Relaxed crystal structures

MgCdSe2 (I-42d), relaxed in HSE06:
{"group": "I-42d", "cell": {"a": 6.038, "c": 12.102}, "sites": [["Mg", "4a", 0, 0, 0], ["Cd", "4b", 0, 0, 0.5], ["Se", "8d", 0.2381, 0.25, 0.125]]}
